Relaxed structures: W(110) on TiAl-ended Ti3AlC(001) (antiperovskite structure)

The metal film is strained to fit the substrate, and the learned potential PET-MAD placed it. DFT then relaxed the substrate's upper half and the film's two nearest planes, with the rest of the film rigid.

The substrate's slab alone (10 Al, 10 C and 30 Ti atoms), relaxed in r2SCAN+rVV10:
50
Lattice="4.1604 8.3208 0 -8.3208 4.1604 0 0 0 26.3893" pbc="T T F"
C -2.08 2.08 5.5
C -6.24 6.241 5.5
C -2.08 6.241 5.5
C 2.081 6.241 5.5
C -2.08 10.401 5.5
Ti -4.161 2.08 5.815
Ti 0 2.08 5.815
Ti -6.241 4.16 5.813
Ti -2.08 4.16 5.813
Ti 2.08 4.16 5.813
Ti -4.16 6.241 5.815
Ti 0 6.241 5.815
Ti -2.08 8.321 5.813
Ti 2.08 8.321 5.813
Ti -4.16 10.401 5.815
Al 0 0 7.747
Ti -2.08 2.08 7.747
Al -4.16 4.16 7.747
Al 0 4.16 7.747
Ti -6.241 6.241 7.747
Ti -2.08 6.241 7.747
Ti 2.08 6.241 7.747
Al -4.16 8.321 7.747
Al 0 8.321 7.747
Ti -2.08 10.401 7.747
Ti -4.16 2.08 9.827
C -2.08 2.08 9.827
Ti 0 2.08 9.827
Ti -6.241 4.16 9.827
Ti -2.08 4.16 9.827
Ti 2.08 4.16 9.827
C -6.241 6.241 9.827
Ti -4.16 6.241 9.827
C -2.08 6.241 9.827
Ti 0 6.241 9.827
C 2.08 6.241 9.827
Ti -2.08 8.321 9.827
Ti 2.08 8.321 9.827
Ti -4.16 10.401 9.827
C -2.08 10.401 9.827
Al 0 0 11.765
Al -4.16 4.16 11.765
Al 0 4.16 11.765
Al -4.16 8.321 11.765
Al 0 8.321 11.765
Ti -2.081 2.08 11.875
Ti -6.241 6.241 11.875
Ti -2.081 6.241 11.875
Ti 2.08 6.241 11.875
Ti -2.081 10.401 11.875

The strained film alone (48 W atoms), relaxed in r2SCAN+rVV10:
48
Lattice="4.1604 8.3208 0 -8.3208 4.1604 0 0 0 26.3893" pbc="T T F"
W -0.517 2.032 14.229
W -3.291 3.419 14.229
W -6.064 4.806 14.229
W -0.864 4.806 14.229
W -3.638 6.193 14.229
W 1.563 6.193 14.229
W -6.411 7.58 14.229
W -1.211 7.58 14.229
W -3.984 8.966 14.229
W 1.216 8.966 14.229
W -1.557 10.353 14.229
W -4.331 11.74 14.229
W -1.902 2.725 16.363
W -4.676 4.112 16.363
W 0.525 4.112 16.363
W -7.449 5.499 16.363
W -2.249 5.499 16.363
W -5.022 6.885 16.363
W 0.178 6.886 16.363
W -2.595 8.272 16.363
W 2.605 8.272 16.363
W -5.369 9.659 16.363
W -0.169 9.659 16.363
W -2.942 11.046 16.363
W -0.515 2.032 18.587
W -3.289 3.419 18.587
W -6.062 4.806 18.587
W -0.862 4.806 18.587
W -3.635 6.193 18.587
W 1.565 6.193 18.587
W -6.409 7.579 18.587
W -1.208 7.579 18.587
W -3.982 8.966 18.587
W 1.219 8.966 18.587
W -1.555 10.353 18.587
W -4.329 11.74 18.587
W -1.902 2.725 20.823
W -4.675 4.112 20.823
W 0.525 4.112 20.823
W -7.449 5.499 20.823
W -2.248 5.499 20.823
W -5.022 6.886 20.823
W 0.179 6.886 20.823
W -2.595 8.273 20.823
W 2.605 8.273 20.823
W -5.369 9.659 20.823
W -0.168 9.659 20.823
W -2.942 11.046 20.823
